Relaxed structures: PbO on ZrS2

In the stack, the two sheets are strained by up to about 3% to share a cell.

The stack (O30Pb30S40Zr20), relaxed in r2SCAN+rVV10:
120
Lattice="12.6027 0 0 6.3014 18.5428 0 0 0 22.7202" pbc="T T F"
S 2.109 0 6.997
S 8.408 0.002 6.992
S 5.259 1.855 6.998
S 11.564 1.856 6.994
S 2.11 3.708 6.997
S 8.408 3.709 6.996
S 5.259 5.563 6.996
S 11.562 5.567 6.994
S 8.41 7.414 6.994
S 14.713 7.42 6.995
S 5.258 9.272 6.997
S 11.562 9.268 6.994
S 8.407 11.125 6.996
S 14.714 11.126 6.997
S 5.26 12.982 6.998
S 11.56 12.977 6.992
S 8.408 14.836 6.998
S 14.714 14.831 6.992
S 11.556 16.689 6.995
S 17.864 16.685 6.996
Zr 12.599 0.001 8.437
Zr 3.151 1.855 8.439
Zr 9.452 1.853 8.434
Zr 6.302 3.709 8.44
Zr 12.6 3.709 8.436
Zr 3.149 5.562 8.439
Zr 9.451 5.562 8.437
Zr 6.303 7.416 8.441
Zr 12.601 7.417 8.435
Zr 9.451 9.27 8.44
Zr 15.752 9.272 8.436
Zr 6.304 11.127 8.437
Zr 12.6 11.127 8.436
Zr 9.457 12.979 8.439
Zr 15.75 12.983 8.436
Zr 6.3 14.835 8.438
Zr 12.603 14.832 8.437
Zr 9.454 16.689 8.437
Zr 15.749 16.689 8.435
Zr 12.606 18.54 8.436
S 4.195 0 9.903
S 10.494 0.003 9.878
S 1.041 1.857 9.894
S 7.348 1.854 9.891
S 4.192 3.709 9.901
S 10.498 3.712 9.88
S 7.342 5.562 9.899
S 13.646 5.568 9.881
S 4.192 7.416 9.892
S 10.493 7.415 9.896
S 7.345 9.267 9.892
S 13.647 9.273 9.894
S 4.195 11.129 9.896
S 10.493 11.123 9.886
S 7.344 12.979 9.896
S 13.64 12.98 9.887
S 10.497 14.83 9.883
S 16.793 14.836 9.896
S 7.343 16.69 9.904
S 13.646 16.688 9.873
Pb 2.203 0.785 13.293
Pb 5.973 2.027 13.296
Pb 9.756 3.26 13.307
Pb 13.544 4.492 13.303
Pb 4.724 5.732 13.293
Pb 8.501 6.973 13.293
Pb 12.282 8.204 13.295
Pb 3.46 9.439 13.293
Pb 7.241 10.681 13.297
Pb 11.026 11.919 13.306
Pb 14.811 13.148 13.3
Pb 5.982 14.383 13.292
Pb 9.755 15.626 13.302
Pb 13.541 16.861 13.317
Pb 17.331 18.09 13.31
O 0.311 0.17 14.497
O 6.611 0.172 14.525
O 4.09 1.405 14.498
O 10.392 1.404 14.524
O 1.571 2.639 14.525
O 7.868 2.64 14.497
O 5.352 3.878 14.525
O 11.649 3.877 14.496
O 2.831 5.114 14.494
O 9.132 5.115 14.521
O 12.913 6.349 14.522
O 6.613 6.351 14.495
O 4.091 7.585 14.523
O 10.392 7.587 14.497
O 7.871 8.825 14.522
O 14.172 8.823 14.497
O 5.351 10.06 14.494
O 11.651 10.062 14.521
O 9.136 11.297 14.494
O 15.434 11.295 14.524
O 6.612 12.533 14.525
O 12.916 12.534 14.497
O 10.391 13.772 14.525
O 16.694 13.77 14.499
O 7.87 15.004 14.498
O 14.172 15.005 14.524
O 11.653 16.24 14.496
O 17.954 16.238 14.528
O 9.132 17.477 14.528
O 15.434 17.476 14.495
Pb 8.501 0.79 15.717
Pb 12.284 2.025 15.716
Pb 3.461 3.261 15.716
Pb 7.24 4.498 15.716
Pb 11.022 5.735 15.715
Pb 14.804 6.97 15.715
Pb 5.981 8.205 15.715
Pb 9.761 9.44 15.715
Pb 13.545 10.676 15.715
Pb 4.722 11.913 15.716
Pb 8.5 13.149 15.717
Pb 12.282 14.384 15.717
Pb 16.066 15.62 15.717
Pb 7.242 16.858 15.717
Pb 11.02 18.097 15.717
